Relaxed point defects in Li2LaAlTe4 (I-42m)

Each is one defect in a periodic cell, named by the atoms that it adds and removes. Nearby atoms may have rearranged, and its site needn't be the most stable one. Unless it was free, the lattice is the bulk crystal's, which may come from another functional.

Al in place of one Li atom (Al7La6Li11Te24, charge +1, atomic moments summing to 0.4 μB), relaxed in r2SCAN+rVV10:
48
Lattice="-7.5111 0 8.0968 -7.5111 0 -8.0968 -3.7555 -11.2666 -4.0484" pbc="T T T"
Te -9.727 -9.82 -9.563
La -7.482 -7.519 -8.042
Te -12.795 -9.753 -6.654
Te -9.75 -5.283 -6.666
Li -11.269 -7.518 -6.174
Li -7.486 -11.254 -6.132
Li -7.534 -3.735 -6.111
Te -5.984 -5.919 -5.51
Te -9.072 -1.539 -5.518
Te -8.993 -9.036 -5.435
Te -13.542 -5.991 -5.442
Al -15.045 -7.598 -4.04
Al -7.486 -7.425 -4.032
La -11.287 -3.763 -4.049
Al -7.546 -0.051 -4.047
Te -13.483 -9.053 -2.582
Te -5.816 -8.898 -2.607
Te -9.046 -5.959 -2.577
Te -13.494 -1.563 -2.65
Te -5.964 -1.529 -2.62
Li -15.063 -3.796 -2.096
Li -7.578 -3.698 -2.09
Li -11.271 -0.035 -2.088
Li -7.488 -11.246 -2.019
Li -11.266 -7.505 -2.003
Te -9.691 -9.715 -1.454
Te -12.854 -5.309 -1.458
Te -5.284 -5.207 -1.482
Te -2.206 -2.227 -1.494
Al -3.756 -7.514 -1.398
Te -9.761 -2.213 -1.439
Al -11.24 -11.252 -0.021
Al -11.295 -3.777 -0.03
Al -3.724 -3.704 -0.002
La -7.495 -0.002 0.003
La -7.546 -7.5 0.057
Te -12.775 -9.715 1.419
Te -9.752 -5.287 1.427
Te -12.813 -2.217 1.406
Te -5.29 -2.218 1.431
Li -11.186 -0.056 1.882
Li -7.512 -3.767 1.95
Li -11.262 -7.505 2.193
Te -9.037 -9.11 2.583
Te -9.014 -1.547 2.601
La -11.285 -3.692 3.989
Te -9.225 -6.135 5.471
La -7.496 -0.059 8.032

One Li vacancy (Al16La16Li31Te64, charge -1), relaxed in r2SCAN+rVV10:
127
Lattice="0 0 16.1937 0 -15.0222 8.0968 15.0222 0 8.0968" pbc="T T T"
Li 0.001 -3.755 2.032
La 3.75 -3.754 4.058
Te 1.531 -1.542 5.491
Li 3.75 -7.524 6.078
Li 0.001 -3.769 6.087
Li 7.509 -3.761 6.075
Li 3.749 0 6.067
Li 11.266 0 6.081
Te 2.223 -5.3 6.661
Te 5.291 -2.224 6.664
Al 3.732 -11.232 8.104
La 0.008 -7.595 8.15
Al 3.751 -3.763 8.093
Al 11.264 -3.749 8.095
Te 2.173 -9.756 9.545
Te 5.279 -5.295 9.534
Te 2.216 -2.224 9.525
Te 9.738 -2.213 9.532
Li 3.732 -7.542 10.091
Li 11.267 -7.511 10.124
Li 7.512 -3.757 10.109
Li 3.755 -0.005 10.124
Li 3.727 -14.999 10.152
Te 1.51 -13.441 10.689
Te 5.976 -9.046 10.694
Te 1.528 -5.984 10.728
Te 9.046 -5.976 10.708
Te 5.976 -1.54 10.708
Te 13.496 -1.532 10.726
Al 0.034 -15.001 12.133
Al 7.5 -15.02 12.144
La 3.672 -11.275 12.097
La 11.269 -11.267 12.149
Al 7.502 -7.512 12.132
La 3.742 -3.76 12.145
La 11.279 -3.753 12.147
Al 7.516 0.001 12.131
Al 15.015 -7.516 12.151
Te 5.966 -13.488 13.576
Te 1.534 -9.019 13.59
Te 9.035 -9.041 13.571
Te 5.975 -5.973 13.572
Te 13.484 -5.988 13.591
Te 1.531 -1.523 13.592
Te 9.04 -1.535 13.576
Li 0.001 -11.267 14.045
Li 7.501 -11.267 14.16
Li 3.758 -7.505 14.167
Li 11.257 -7.512 14.175
Li 7.511 -3.757 14.171
Li 0.001 -3.748 14.183
Li 3.764 -0.006 14.175
Li 11.265 -0.012 14.167
Li 15.017 -11.275 14.304
Te 5.28 -9.734 14.744
Te 12.776 -9.733 14.748
Te 2.208 -12.795 14.755
Te 9.721 -12.806 14.75
Te 2.222 -5.287 14.765
Te 9.731 -5.288 14.759
Te 5.291 -2.227 14.76
Te 12.801 -2.23 14.766
La 7.509 -15.017 16.188
La 15.011 -14.944 16.245
Al 3.75 -11.261 16.183
Al 11.281 -11.303 16.202
La -0.001 -7.518 16.191
La 7.511 -7.522 16.193
Al 11.266 -3.762 16.204
Al 3.749 -3.749 16.204
Te 5.282 -12.8 17.62
Te 12.845 -12.772 17.645
Te 2.216 -9.73 17.625
Te 9.733 -9.741 17.608
Te 5.288 -5.289 17.627
Te 12.792 -5.292 17.645
Te 2.22 -2.22 17.643
Te 9.725 -2.22 17.624
Li 11.294 -14.994 18.188
Li -0.001 -11.27 18.219
Li 7.514 -11.272 18.213
Li 3.758 -7.515 18.22
Li 7.511 -3.759 18.23
Li 15.02 -3.765 18.221
Li 11.265 -0.003 18.22
Li 11.296 -7.542 18.252
Te 1.535 -13.492 18.803
Te 9.047 -13.493 18.789
Te 13.514 -9.1 18.791
Te 5.98 -9.049 18.806
Te 1.535 -5.983 18.813
Te 9.052 -5.988 18.802
Te 5.971 -1.528 18.799
Te 13.489 -1.536 18.81
Al 0 -15.019 20.248
La 3.748 -11.269 20.247
La 11.344 -11.265 20.195
Al 7.515 -7.514 20.242
Al 14.984 -7.53 20.23
La 11.27 -3.758 20.25
Te 5.98 -13.491 21.663
Te 13.483 -13.512 21.681
Te 1.521 -9.06 21.677
Te 9.048 -9.045 21.676
Te 5.972 -5.978 21.668
Te 13.483 -5.966 21.681
Te 9.04 -1.536 21.671
Li 7.521 -11.272 22.255
Li 11.272 -7.516 22.26
Te 2.243 -12.809 22.846
Te 9.743 -12.805 22.843
Te 5.3 -9.736 22.846
Te 12.815 -9.741 22.851
Te 9.731 -5.294 22.86
Te 12.799 -2.219 22.854
La 7.507 -15.008 24.29
La 15.019 -15.017 24.286
Al 11.268 -11.27 24.279
La 7.508 -7.517 24.283
Te 5.28 -12.791 25.706
Te 12.797 -12.802 25.724
Te 9.731 -9.732 25.713
Te 12.799 -5.286 25.723
Li 7.506 -11.269 26.31
Te 9.042 -13.49 26.903
Te 13.486 -9.047 26.899
Te 13.488 -13.476 29.772
